Relaxed structures: amorphous Fe81B14Si5

A learned potential made each cell by melting and quenching, and DFT then relaxed it at 0 K.

A cell of the glass, with its volume free (14 B, 81 Fe and 5 Si atoms), relaxed in r2SCAN:
100
Lattice="10.3321 0 0 0 10.3321 0 0 0 10.3321" pbc="T T T"
Fe 8.72 4.197 0.112
Fe 4.333 6.863 0.156
Fe 0.552 0.406 0.252
Fe 4.728 4.44 0.329
Fe 2.342 8.498 0.344
Fe 8.455 10.183 0.541
Fe 2.948 0.625 0.582
Fe 5.092 1.815 0.641
B 1.574 2.279 0.602
Fe 10.199 8.442 0.919
Fe 9.771 2.2 1.206
B 5.775 8.059 1.235
B 7.818 5.662 1.409
Fe 0.999 4.231 1.532
Fe 9.754 6.186 1.526
Fe 6.103 10.025 1.5
Fe 6.718 3.927 1.626
Fe 3.215 3.079 1.838
B 3.502 5.365 1.832
Fe 1.865 6.754 1.85
Fe 7.849 7.85 1.758
Fe 5.806 6.145 1.934
Fe 7.578 1.712 2.068
Fe 3.997 8.61 2.088
Fe 1.703 9.326 2.489
Si 9.915 10.299 2.525
Fe 1.306 1.593 2.636
Fe 9.029 3.973 2.662
Fe 3.431 0.635 3.044
Fe 5.401 2.088 3.126
Fe 4.833 4.41 3.318
Fe 9.83 8.041 3.349
Fe 7.747 9.859 3.293
Fe 5.977 7.906 3.502
Fe 7.773 5.928 3.579
Fe 2.343 4.916 3.707
Fe 0 5.714 3.733
Fe 3.918 6.646 3.677
Si 5.452 10.138 3.713
Fe 9.272 1.719 3.959
Fe 7.226 3.483 4.081
Fe 0.609 3.372 4.244
Si 1.609 7.345 4.162
B 7.947 8.034 4.221
Fe 3.265 2.664 4.31
B 5.69 5.996 4.546
Fe 3.5 8.961 4.508
Fe 1.128 9.538 4.863
Fe 7.023 1.18 4.973
B 6.972 7.036 5.278
Fe 9.059 9.594 5.33
Fe 1.506 1.452 5.503
Fe 5.365 3.033 5.546
Fe 9.082 4.391 5.538
Fe 6.496 9.144 5.612
Fe 4.542 0.665 5.697
B 2.102 3.683 5.688
Fe 9.127 6.937 5.734
Fe 3.938 4.921 5.766
Fe 1.093 5.499 5.92
B 7.348 3.132 6.123
Fe 2.839 7.27 6.112
Fe 6.676 5.108 6.209
Fe 8.861 1.835 6.382
Fe 5.182 7.141 6.426
B 4.229 8.921 6.387
Fe 3.358 2.422 6.883
Fe 2.632 10.08 6.876
Fe 0.399 3.072 6.978
Fe 0.694 8.017 6.973
Fe 0.078 0.232 7.154
Fe 6.381 1.772 7.467
Fe 7.36 7.343 7.51
Fe 7.84 10.118 7.47
Fe 2.276 4.327 7.731
B 1.928 6.389 7.846
Fe 5.499 9.402 7.831
Fe 8.124 3.866 7.949
B 9.367 7.302 7.886
Fe 10.098 5.392 8.006
Fe 5.098 3.719 8.058
Fe 4.074 5.834 8.215
Fe 3.261 8.094 8.309
Fe 1.642 1.539 8.543
B 5.379 7.441 8.609
Fe 4.199 0.969 8.688
Si 1.409 9.496 8.814
Fe 9.296 9.038 8.921
Fe 8.95 1.706 8.97
Fe 6.458 5.572 9.205
Fe 0.742 7.213 9.357
Fe 6.659 0.583 9.531
Fe 0.53 3.422 9.476
Fe 3.147 3.037 9.619
Si 6.77 2.999 9.738
Fe 8.654 6.607 9.756
Fe 6.915 8.315 9.816
B 0.139 5.341 10.134
Fe 2.311 5.487 10.051
Fe 4.676 9.275 10.069

A cell of the glass, with its volume free (14 B, 81 Fe and 5 Si atoms), relaxed in r2SCAN:
100
Lattice="10.3199 0 0 0 10.3199 0 0 0 10.3199" pbc="T T T"
B 8.615 3.29 0.038
Fe 8.208 9.25 0.018
Fe 4.122 0.941 0.188
Fe 2.907 8.903 0.175
Fe 0.299 3.298 0.404
Fe 6.71 0.942 0.482
Fe 3.067 6.35 0.508
Fe 2.913 3.554 0.655
Fe 0.361 9.654 0.658
Fe 8.463 5.337 0.942
Fe 6.967 3.351 1.142
Fe 5.519 5.48 1.14
Fe 9.071 1.448 1.158
Fe 9.467 7.692 1.425
B 6.473 8.939 1.448
B 5.315 2.111 1.474
Fe 0.923 5.335 1.622
Fe 4.516 7.941 1.917
Fe 5.271 0.088 2.312
Fe 3.452 1.651 2.346
Fe 0.939 1.787 2.273
Fe 7.297 7.175 2.328
Fe 1.565 7.606 2.31
Fe 2.436 9.848 2.289
Fe 8.026 9.924 2.308
Fe 9.329 3.532 2.624
Fe 3.306 5.524 2.587
Fe 4.934 3.759 2.728
Fe 0.015 9.971 2.962
Fe 6.824 1.946 3.089
Fe 7.307 4.784 3.067
Fe 9.472 6.057 3.222
B 9.14 1.411 3.31
Fe 2.431 3.427 3.436
Fe 5.425 6.21 3.628
Fe 6.309 8.684 3.883
Fe 8.987 8.331 4.036
Si 3.198 7.324 4.088
Fe 1.335 5.354 4.206
Fe 3.976 9.7 4.22
B 5.75 0.493 4.368
Fe 2.117 0.894 4.543
Fe 7.821 0.153 4.617
Fe 4.449 2.256 4.557
Fe 0.382 2.897 4.583
Fe 1.213 8.566 4.606
Fe 8.312 2.462 4.943
Fe 7.502 6.684 4.943
Fe 6.226 4.006 4.963
Fe 8.947 4.681 5.134
Fe 3.909 4.911 5.111
Fe 10.096 0.564 5.178
Fe 10.2 6.704 5.543
Fe 4.921 7.458 5.67
B 7.568 8.757 5.745
Fe 6.333 1.715 6.009
Fe 2.449 2.978 6.044
Fe 2.317 6.426 6.154
Fe 5.744 9.648 6.16
Fe 3.02 8.967 6.34
Fe 3.951 0.956 6.425
B 0.98 9.639 6.356
Si 0.647 4.58 6.6
Fe 9.42 8.582 6.71
Fe 6.132 5.696 6.751
B 1.18 7.969 6.783
Fe 9.726 2.412 6.935
Fe 8.067 0.372 7.027
Si 7.584 3.701 6.988
B 4.13 6.209 7.114
Fe 5.029 3.4 7.15
Fe 8.495 6.007 7.207
B 10.086 0.237 7.257
Fe 1.663 0.989 7.289
Fe 3.002 4.618 7.72
Fe 7.278 8.593 7.884
Fe 0.453 6.513 8.026
Fe 5.021 7.972 8.059
Fe 5.602 0.897 8.307
B 6.795 6.657 8.392
Fe 2.743 7.372 8.442
Fe 3.426 2.231 8.549
Fe 1.209 2.999 8.497
Fe 0.952 9.229 8.548
Si 3.42 10.055 8.476
Fe 9.442 4.289 8.716
Fe 7.486 2.309 8.891
B 7.439 0.175 8.968
Fe 4.789 5.651 9.039
Fe 9.644 1.029 9.125
Fe 7.119 4.781 9.212
Fe 8.793 7.093 9.269
Fe 1.66 5.091 9.534
Fe 5.234 3.135 9.848
Fe 5.444 9.355 10.016
B 10.124 5.711 10.12
B 4.513 7.47 10.097
Fe 1.736 1.112 10.15
Si 0.997 7.44 10.212
Fe 6.618 7.262 10.304

A cell of the glass, with its volume free (14 B, 81 Fe and 5 Si atoms), relaxed in r2SCAN:
100
Lattice="10.3186 0 0 0 10.3186 0 0 0 10.3186" pbc="T T T"
Fe 8.326 2.368 0.175
B 4.915 7.3 0.388
Fe 2.96 8.761 0.487
Fe 4.234 0.76 0.604
Fe 0.395 2.217 0.788
B 9.42 4.068 0.875
Fe 1.849 6.647 1.242
Fe 9.379 0.206 1.404
Fe 2.901 2.766 1.385
Fe 7.514 4.437 1.373
Fe 9.16 6.256 1.417
Fe 6.86 0.644 1.493
Fe 5.48 2.805 1.534
Fe 0.987 4.47 1.483
Fe 3.838 5.058 1.489
Fe 7.907 8.6 1.485
Fe 1.883 0.327 1.556
B 3.912 7.283 1.827
Fe 0.286 8.449 1.757
Fe 6.195 6.821 2.004
Fe 4.82 9.274 2.088
B 5.773 4.717 2.217
Fe 8.831 2.396 2.463
Fe 1.082 2.517 3.079
B 3.08 6.393 3.061
Fe 2.573 8.599 3.081
B 7.165 5.338 3.239
Fe 3.262 1.1 3.262
Fe 0.77 6.215 3.277
B 9.017 9.279 3.251
Fe 9.245 4.529 3.392
Fe 0.243 0.399 3.536
Fe 5.637 0.982 3.501
Fe 2.544 4.356 3.534
Fe 8.612 7.182 3.545
Fe 6.867 8.975 3.546
Fe 6.779 3.235 3.65
Fe 4.872 5.23 3.936
Fe 4.698 7.678 3.97
B 6.515 6.676 4.126
Fe 8.081 0.812 4.198
Fe 0.491 8.42 4.223
B 4.444 9.707 4.179
B 9.753 2.365 4.332
Fe 4.424 2.903 4.617
Fe 2.406 6.71 4.998
Si 2.061 10.105 5.034
Fe 0.559 4.155 5.227
B 6.374 1.805 5.25
Fe 2.084 2.227 5.256
Fe 7.792 5.259 5.317
Fe 10.041 6.447 5.501
Fe 8.949 9.149 5.5
Fe 6.226 9.868 5.626
Fe 8.229 2.867 5.682
Fe 7.317 7.553 5.717
Fe 4.158 0.806 5.789
Fe 3.158 4.684 5.932
Fe 10.25 1.009 5.961
Fe 5.108 6.424 6.014
Fe 3.892 8.726 6.091
Fe 5.848 4.038 6.224
Fe 1.204 8.325 6.512
B 5.797 8.223 6.812
Fe 7.938 0.648 6.972
Fe 5.772 1.929 7.195
Fe 9.373 4.495 7.192
Fe 3.434 2.84 7.292
Si 1.099 2.916 7.341
Si 3.065 6.935 7.333
Fe 1.844 0.38 7.381
Fe 1.267 5.511 7.487
Fe 6.954 5.834 7.679
Fe 9.342 6.971 7.714
Si 9.86 9.468 7.796
Fe 7.565 8.56 7.904
Fe 4.363 5.042 8.018
Fe 5.687 9.894 7.978
Fe 7.859 2.831 8.179
B 6.097 3.948 8.426
Si 4.007 0.99 8.458
Fe 9.855 1.445 8.498
Fe 3.309 9.11 8.497
Fe 5.13 7.435 8.563
Fe 1.305 7.864 8.885
Fe 10.27 3.605 9.255
Fe 2.086 1.761 9.485
Fe 8.187 4.848 9.481
Fe 6.219 1.414 9.559
Fe 4.434 3.057 9.616
Fe 2.322 4.249 9.63
Fe 8.132 10.262 9.566
Fe 3.207 6.493 9.687
Fe 0.181 5.892 9.763
Fe 9.418 8.203 9.944
Fe 0.783 10.041 9.851
B 6.611 3.417 10.037
Fe 7.222 7.042 9.975
Fe 5.612 5.233 10.157
Fe 5.909 9.166 10.245

A cell of the glass, with its volume free (14 B, 81 Fe and 5 Si atoms), relaxed in r2SCAN:
100
Lattice="10.3374 0 0 0 10.3374 0 0 0 10.3374" pbc="T T T"
Fe 5.5 9.687 0.224
Fe 9.652 3.994 0.403
Fe 1.99 7.146 0.394
Fe 3.468 4.933 0.604
Fe 1.679 2.878 0.652
Fe 9.595 6.936 0.855
Fe 4.38 7.423 0.919
Fe 7.607 5.256 1.118
Fe 7.039 7.847 1.108
Fe 0.885 9.176 1.109
Fe 7.541 2.684 1.298
B 3.766 2.867 1.373
Fe 3.217 9.781 1.351
Fe 1.071 5.139 1.511
Fe 9.975 1.095 1.716
Si 7.323 0.135 1.784
Fe 5.165 1.3 1.827
Fe 5.384 4.117 2.139
B 2.749 6.226 2.096
Fe 9.189 9.005 2.277
Fe 2.251 1.508 2.467
B 9.564 5.367 2.5
Fe 5.412 9.052 2.528
Fe 2.742 4.019 2.717
Fe 10.319 3.348 2.844
Fe 0.729 7.052 2.893
Fe 5.665 6.545 2.987
Fe 8.215 6.834 3.035
Fe 3.086 8.079 3.089
Fe 8.242 1.814 3.419
B 6.252 2.72 3.357
Fe 1.228 9.758 3.443
Fe 7.691 4.305 3.529
Si 3.771 0.061 3.655
B 9.538 0.027 3.775
Fe 4.193 2.402 3.896
Fe 3.438 5.891 3.948
Fe 6.127 0.596 3.982
B 1.901 2.87 4.144
Fe 7.37 8.917 4.115
Fe 0.257 1.677 4.438
Fe 1.126 4.891 4.377
Fe 9.737 8.299 4.441
Fe 5.251 4.446 4.65
B 3.063 4.004 4.877
Fe 9.409 5.839 4.853
Fe 5.13 8.629 4.895
Fe 6.839 6.156 5.084
B 3.442 7.432 5.166
Fe 6.538 2.339 5.399
Fe 1.384 7.277 5.372
Fe 2.693 9.266 5.377
Fe 8.582 0.82 5.509
Fe 2.326 1.23 5.495
Fe 9.122 3.392 5.489
B 4.875 6.562 5.547
B 8.248 7.465 5.55
Fe 0.23 9.932 5.756
Fe 4.601 0.684 5.953
B 8.46 9.143 6.023
Fe 1.559 3.421 6.412
Fe 3.05 5.571 6.434
Fe 4.216 3.204 6.469
Fe 6.763 0.076 6.73
Fe 6.931 4.074 6.779
Fe 0.408 5.499 6.871
Fe 6.734 8.058 6.902
Fe 9.762 7.786 7.012
Fe 3.948 8.035 7.102
Fe 0.152 1.537 7.156
Fe 8.2 5.962 7.155
B 3.293 10.014 7.179
Fe 5.475 5.873 7.427
Fe 8.012 2.022 7.515
Fe 1.416 9.569 7.635
Fe 2.902 1.503 7.936
Fe 9.518 3.809 7.923
Si 1.74 7.237 7.871
Fe 8.954 10.034 7.947
Fe 5.561 2.112 8.025
Fe 5.013 10.125 8.286
B 5.56 4.118 8.416
Fe 3.483 3.858 8.748
Si 1.142 2.891 8.78
B 6.981 9.417 8.754
Fe 3.606 6.378 8.987
Fe 5.561 7.822 9.091
Si 9.357 5.773 9.154
Fe 8.009 7.623 9.151
Fe 7.506 3.773 9.288
Fe 1.331 5.208 9.267
Fe 0.169 8.311 9.326
Fe 3.081 8.997 9.376
Fe 9.364 1.806 9.641
Fe 1.159 0.582 9.748
Fe 6.958 1.056 9.67
Fe 5.707 5.601 10.023
Fe 3.795 1.308 10.154
Fe 5.404 3.172 10.318
Fe 8.772 9.697 10.331
